Relaxed crystal structures

MgFe (P6/mmm), relaxed in PBEsol:
{"group": "P6/mmm", "cell": {"a": 4.997, "c": 4.468}, "sites": [["Mg", "1a", 0, 0, 0], ["Mg", "2c", "1/3", "2/3", 0], ["Fe", "3g", 0.5, 0, 0.5]]}

HfFe2Be3 (P6/mmm), relaxed in r2SCAN:
{"group": "P6/mmm", "cell": {"a": 4.606, "c": 3.8}, "sites": [["Hf", "1a", 0, 0, 0], ["Fe", "2c", "1/3", "2/3", 0], ["Be", "3g", 0.5, 0, 0.5]]}

TaFe2Be3 (P6/mmm), relaxed in PBEsol:
{"group": "P6/mmm", "cell": {"a": 4.45, "c": 3.607}, "sites": [["Ta", "1a", 0, 0, 0], ["Fe", "2c", "1/3", "2/3", 0], ["Be", "3g", 0.5, 0, 0.5]]}

TaFe2Cu3 (P6/mmm), relaxed in PBEsol:
{"group": "P6/mmm", "cell": {"a": 4.603, "c": 4.132}, "sites": [["Ta", "1a", 0, 0, 0], ["Fe", "2c", "1/3", "2/3", 0], ["Cu", "3g", 0.5, 0, 0.5]]}

WFe2Be3 (P6/mmm), relaxed in PBEsol:
{"group": "P6/mmm", "cell": {"a": 4.37, "c": 3.608}, "sites": [["W", "1a", 0, 0, 0], ["Fe", "2c", "1/3", "2/3", 0], ["Be", "3g", 0.5, 0, 0.5]]}
